Relaxed structures from a DFT study of the Al adatom on Al-terminated D019 Al3Y(10-11)

They can include metastable forms and reference structures, such as a clean host or a free molecule. Learned potentials proposed many of the starting structures, and made any amorphous part.

The clean face (18 Al and 6 Y atoms), relaxed in r2SCAN with the first 10 atoms held:
24
Lattice="6.2992 0 0 3.1496 7.1158 0 0 0 25" pbc="T T F"
Al 4.93 6.77 6.5
Al 7.668 6.77 6.5
Y 6.299 1.909 7.591
Al 3.15 1.727 7.744
Al 6.299 4.953 8.022
Y 3.15 4.77 8.175
Al 4.93 7.025 9.266
Al 7.668 7.025 9.266
Al 1.781 2.588 10.003
Al 4.518 2.588 10.003
Y 6.299 4.848 11.102
Al 3.15 4.746 11.235
Al 3.15 0.779 11.531
Y 6.299 0.685 11.658
Al 1.799 2.929 12.765
Al 4.5 2.929 12.765
Al 4.527 5.661 13.471
Al 8.072 5.661 13.471
Y 3.15 0.808 14.578
Al 6.299 0.628 14.814
Y 6.299 3.666 15.104
Al 3.15 3.844 15.142
Al 4.562 5.9 16.139
Al 8.037 5.9 16.139

A slab (54 Al and 18 Y atoms), relaxed in r2SCAN with the first 30 atoms held:
72
Lattice="9.4488 -7.1158 0 9.4488 7.1158 0 0 0 25" pbc="T T F"
Al 1.781 -0.346 6.5
Al 4.518 -0.346 6.5
Al 8.08 -0.345 6.5
Al 10.818 -0.346 6.5
Al 14.379 -0.346 6.5
Al 17.117 -0.346 6.5
Y 9.449 -5.206 7.591
Y 6.299 1.909 7.591
Y 12.598 1.91 7.591
Al 3.15 1.727 7.744
Al 9.449 1.727 7.744
Al 15.748 1.727 7.744
Al 3.15 -2.163 8.022
Al 9.449 -2.163 8.022
Al 15.748 -2.163 8.022
Y 6.299 -2.345 8.175
Y 12.598 -2.345 8.175
Y 9.449 4.77 8.175
Al 1.781 -0.09 9.266
Al 4.518 -0.09 9.266
Al 8.08 -0.09 9.266
Al 10.818 -0.09 9.266
Al 14.379 -0.09 9.266
Al 17.117 -0.09 9.266
Al 7.668 -4.528 10.003
Al 11.23 -4.528 10.003
Al 4.518 2.588 10.003
Al 8.08 2.588 10.003
Al 10.818 2.588 10.003
Al 14.379 2.588 10.003
Y 3.15 -2.267 11.104
Y 9.449 -2.267 11.104
Y 15.748 -2.267 11.104
Al 6.299 -2.368 11.234
Al 12.598 -2.368 11.234
Al 9.449 4.747 11.234
Al 3.15 0.78 11.533
Al 9.449 0.78 11.533
Al 15.748 0.78 11.533
Y 9.449 -6.429 11.656
Y 6.299 0.687 11.656
Y 12.598 0.687 11.656
Al 7.648 -4.185 12.765
Al 11.249 -4.185 12.765
Al 4.499 2.931 12.765
Al 8.1 2.931 12.765
Al 10.798 2.931 12.765
Al 14.399 2.931 12.765
Al 4.922 -1.451 13.471
Al 7.676 -1.451 13.471
Al 11.221 -1.451 13.471
Al 13.976 -1.451 13.471
Al 8.072 5.664 13.471
Al 10.826 5.664 13.471
Y 3.15 0.811 14.578
Y 9.449 0.812 14.578
Y 15.748 0.812 14.578
Al 9.449 -6.485 14.814
Al 6.299 0.631 14.814
Al 12.598 0.631 14.814
Y 9.449 -3.445 15.103
Al 6.299 -3.272 15.145
Al 12.598 -3.272 15.145
Y 6.299 3.67 15.103
Y 12.598 3.67 15.103
Al 9.449 3.844 15.145
Al 4.889 -1.215 16.139
Al 7.709 -1.215 16.139
Al 11.188 -1.215 16.139
Al 14.008 -1.215 16.139
Al 8.039 5.901 16.139
Al 10.859 5.901 16.139

A slab (55 Al and 18 Y atoms), relaxed in r2SCAN with the first 30 atoms held:
73
Lattice="9.4488 -7.1158 0 9.4488 7.1158 0 0 0 25" pbc="T T F"
Al 1.781 -0.346 6.5
Al 4.518 -0.346 6.5
Al 8.08 -0.345 6.5
Al 10.818 -0.346 6.5
Al 14.379 -0.346 6.5
Al 17.117 -0.346 6.5
Y 9.449 -5.206 7.591
Y 6.299 1.909 7.591
Y 12.598 1.91 7.591
Al 3.15 1.727 7.744
Al 9.449 1.727 7.744
Al 15.748 1.727 7.744
Al 3.15 -2.163 8.022
Al 9.449 -2.163 8.022
Al 15.748 -2.163 8.022
Y 6.299 -2.345 8.175
Y 12.598 -2.345 8.175
Y 9.449 4.77 8.175
Al 1.781 -0.09 9.266
Al 4.518 -0.09 9.266
Al 8.08 -0.09 9.266
Al 10.818 -0.09 9.266
Al 14.379 -0.09 9.266
Al 17.117 -0.09 9.266
Al 7.668 -4.528 10.003
Al 11.23 -4.528 10.003
Al 4.518 2.588 10.003
Al 8.08 2.588 10.003
Al 10.818 2.588 10.003
Al 14.379 2.588 10.003
Y 3.139 -2.274 11.103
Y 9.46 -2.274 11.103
Y 15.748 -2.263 11.102
Al 6.299 -2.384 11.201
Al 12.612 -2.373 11.251
Al 9.436 4.743 11.251
Al 3.146 0.773 11.543
Al 9.452 0.773 11.542
Y 6.299 0.656 11.579
Al 15.748 0.785 11.556
Y 9.444 -6.426 11.656
Y 12.603 0.689 11.656
Al 7.655 -4.176 12.78
Al 11.261 -4.192 12.779
Al 4.529 2.912 12.778
Al 8.07 2.912 12.777
Al 10.787 2.924 12.778
Al 14.393 2.939 12.78
Al 4.913 -1.461 13.45
Al 7.687 -1.46 13.451
Al 11.228 -1.435 13.477
Al 14.001 -1.448 13.487
Al 8.048 5.668 13.486
Al 10.821 5.681 13.476
Al 6.3 0.616 14.512
Y 3.183 0.825 14.636
Y 9.419 0.826 14.636
Y 15.749 0.841 14.607
Al 9.45 -6.461 14.817
Al 12.6 0.653 14.816
Y 9.449 -3.41 15.109
Al 12.6 -3.253 15.148
Y 12.599 3.704 15.108
Al 9.45 3.864 15.147
Al 6.3 -3.243 15.151
Y 6.301 3.616 15.18
Al 14.017 -1.198 16.145
Al 8.032 5.918 16.145
Al 4.918 -1.165 16.211
Al 7.682 -1.165 16.21
Al 11.21 -1.204 16.153
Al 10.84 5.912 16.152
Al 6.3 0.965 17.043

A slab (55 Al and 18 Y atoms), relaxed in r2SCAN with the first 30 atoms held:
73
Lattice="9.4488 -7.1158 0 9.4488 7.1158 0 0 0 25" pbc="T T F"
Al 1.781 -0.346 6.5
Al 4.518 -0.346 6.5
Al 8.08 -0.345 6.5
Al 10.818 -0.346 6.5
Al 14.379 -0.346 6.5
Al 17.117 -0.346 6.5
Y 9.449 -5.206 7.591
Y 6.299 1.909 7.591
Y 12.598 1.91 7.591
Al 3.15 1.727 7.744
Al 9.449 1.727 7.744
Al 15.748 1.727 7.744
Al 3.15 -2.163 8.022
Al 9.449 -2.163 8.022
Al 15.748 -2.163 8.022
Y 6.299 -2.345 8.175
Y 12.598 -2.345 8.175
Y 9.449 4.77 8.175
Al 1.781 -0.09 9.266
Al 4.518 -0.09 9.266
Al 8.08 -0.09 9.266
Al 10.818 -0.09 9.266
Al 14.379 -0.09 9.266
Al 17.117 -0.09 9.266
Al 7.668 -4.528 10.003
Al 11.23 -4.528 10.003
Al 4.518 2.588 10.003
Al 8.08 2.588 10.003
Al 10.818 2.588 10.003
Al 14.379 2.588 10.003
Y 3.15 -2.273 11.116
Y 9.444 -2.265 11.082
Y 15.753 -2.265 11.082
Al 6.306 -2.374 11.244
Al 12.598 -2.358 11.219
Al 9.442 4.742 11.244
Al 3.15 0.762 11.549
Al 9.449 0.784 11.54
Al 15.748 0.784 11.54
Y 9.439 -6.439 11.653
Y 6.309 0.677 11.653
Y 12.598 0.694 11.666
Al 11.225 -4.184 12.724
Al 4.523 2.931 12.724
Al 7.665 -4.191 12.785
Al 8.083 2.925 12.784
Al 10.791 2.939 12.777
Al 14.406 2.939 12.777
Al 11.193 -1.419 13.433
Al 14.004 -1.419 13.433
Al 7.706 -1.456 13.478
Al 4.931 -1.444 13.483
Al 8.042 5.66 13.478
Al 10.817 5.672 13.483
Y 9.47 0.811 14.601
Y 15.727 0.811 14.601
Y 3.15 0.842 14.65
Al 9.409 -6.5 14.818
Al 12.599 -3.238 14.811
Al 6.339 0.616 14.818
Al 12.599 0.628 14.843
Y 9.52 -3.468 15.148
Al 6.335 -3.268 15.148
Y 6.228 3.647 15.147
Y 12.598 3.694 15.116
Al 9.412 3.847 15.148
Al 7.763 -1.212 16.146
Al 7.984 5.903 16.146
Al 4.939 -1.223 16.157
Al 11.205 -1.23 16.22
Al 13.993 -1.229 16.22
Al 10.809 5.892 16.157
Al 12.6 -3.284 17.365

A slab (55 Al and 18 Y atoms), relaxed in r2SCAN with the first 30 atoms held:
73
Lattice="9.4488 -7.1158 0 9.4488 7.1158 0 0 0 25" pbc="T T F"
Al 1.781 -0.346 6.5
Al 4.518 -0.346 6.5
Al 8.08 -0.345 6.5
Al 10.818 -0.346 6.5
Al 14.379 -0.346 6.5
Al 17.117 -0.346 6.5
Y 9.449 -5.206 7.591
Y 6.299 1.909 7.591
Y 12.598 1.91 7.591
Al 3.15 1.727 7.744
Al 9.449 1.727 7.744
Al 15.748 1.727 7.744
Al 3.15 -2.163 8.022
Al 9.449 -2.163 8.022
Al 15.748 -2.163 8.022
Y 6.299 -2.345 8.175
Y 12.598 -2.345 8.175
Y 9.449 4.77 8.175
Al 1.781 -0.09 9.266
Al 4.518 -0.09 9.266
Al 8.08 -0.09 9.266
Al 10.818 -0.09 9.266
Al 14.379 -0.09 9.266
Al 17.117 -0.09 9.266
Al 7.668 -4.528 10.003
Al 11.23 -4.528 10.003
Al 4.518 2.588 10.003
Al 8.08 2.588 10.003
Al 10.818 2.588 10.003
Al 14.379 2.588 10.003
Y 9.464 -2.277 11.082
Y 15.732 -2.277 11.083
Al 6.318 -2.384 11.229
Al 12.598 -2.384 11.237
Y 3.15 -2.236 11.192
Al 9.43 4.732 11.229
Al 3.15 0.791 11.546
Al 9.455 0.773 11.529
Al 15.742 0.773 11.529
Y 9.444 -6.455 11.643
Y 6.304 0.661 11.643
Y 12.598 0.687 11.678
Al 7.671 -4.211 12.756
Al 11.257 -4.218 12.751
Al 4.491 2.898 12.751
Al 8.077 2.905 12.756
Al 10.786 2.936 12.785
Al 14.411 2.936 12.785
Al 7.759 -1.481 13.438
Al 7.989 5.635 13.438
Al 5.007 -1.463 13.538
Al 11.222 -1.475 13.474
Al 13.974 -1.475 13.474
Al 10.741 5.653 13.537
Y 3.15 0.759 14.635
Y 9.505 0.822 14.558
Y 15.692 0.822 14.558
Al 9.326 -6.527 14.76
Al 6.421 0.589 14.761
Al 12.598 0.638 14.867
Y 9.501 -3.531 15.084
Al 6.404 -3.308 15.114
Y 6.247 3.585 15.084
Al 9.344 3.808 15.114
Al 12.598 -3.289 15.152
Y 12.598 3.735 15.167
Al 7.883 -1.244 16.114
Al 11.166 -1.241 16.146
Al 14.031 -1.241 16.146
Al 7.865 5.872 16.114
Al 5.206 -1.243 16.255
Al 10.542 5.873 16.254
Al 3.149 -0.701 17.488
